Relaxed surfaces of TiAuGa2 (P4/mmm)

Miller indices refer to the conventional cell with roughly a = 4.1 Å, c = 3.9 Å. A slab's termination, or an adsorbate's site, needn't be the most stable one. Unless it was free, the lattice is the bulk crystal's, which may come from another functional.

A (111) slab (4 Au, 8 Ga and 4 Ti atoms), relaxed in RPBE:
16
Lattice="5.6994 0 0 2.68 5.03 0 0 0 21.7382" pbc="T T F"
Au 1.563 0.938 7.187
Ga 4.449 0.853 7.178
Ga 2.845 3.525 7.178
Ti 5.666 3.401 7.67
Ti 2.986 1.792 9.455
Au 7.247 4.35 9.705
Ga 5.837 1.735 9.783
Ga 4.276 4.336 9.783
Ga 3.221 0.282 11.956
Ga 1.763 2.71 11.956
Au 4.491 2.696 12.033
Ti 0.373 0.224 12.283
Ti 6.072 3.645 14.068
Au 1.796 1.078 14.551
Ga 4.61 1.163 14.56
Ga 3.194 3.521 14.56

A (111) slab with CO added as an adsorbate (12 Au, 1 C, 24 Ga, 1 O and 12 Ti atoms), relaxed in RPBE with the first 24 atoms held:
50
Lattice="8.3795 5.03 0 -0.3394 10.06 0 0 0 21.7382" pbc="T T F"
Au 1.563 0.938 5.937
Ga 2.845 3.525 5.928
Ga 1.429 5.883 5.928
Ga 7.129 5.883 5.928
Au 4.243 5.968 5.937
Ga -0.175 8.555 5.928
Ga 5.525 8.555 5.928
Ga 4.109 10.913 5.928
Au 6.923 10.998 5.937
Ti -0.033 3.401 6.42
Ti 5.666 3.401 6.42
Ti 2.647 8.431 6.42
Ti 2.986 1.792 8.205
Ti -0.034 6.822 8.205
Ti 5.666 6.822 8.205
Ga 0.138 1.735 8.533
Ga 4.276 4.336 8.533
Au 1.547 4.35 8.455
Au 7.247 4.35 8.455
Ga 2.818 6.765 8.533
Ga 1.256 9.366 8.533
Au 4.227 9.38 8.455
Ga 6.956 9.366 8.533
Ga 5.498 11.795 8.533
Ga 1.757 2.715 10.708
Ga 0.192 5.307 10.707
Ga 5.902 5.304 10.708
Ga 4.436 7.736 10.727
Ga 2.874 10.338 10.727
Ga 7.114 12.764 10.707
Au 4.484 2.707 10.775
Au 1.466 7.722 10.779
Au 7.177 7.715 10.775
Ti 3.045 5.26 11.032
Ti 0.036 10.275 11.031
Ti 5.729 10.282 11.03
Ti 0.36 3.65 12.829
Ti 5.731 13.691 12.83
Ti 3.049 8.673 12.89
Au 1.746 1.125 13.293
Ga 3.187 3.52 13.316
Au 4.495 6.043 13.292
Ga 1.579 6.182 13.313
Ga 7.285 6.188 13.317
Ga 0.159 8.548 13.314
Ga 5.868 8.541 13.304
Au 7.14 11.129 13.306
Ga 4.257 11.223 13.304
C 3.066 8.683 14.977
O 3.071 8.685 16.141
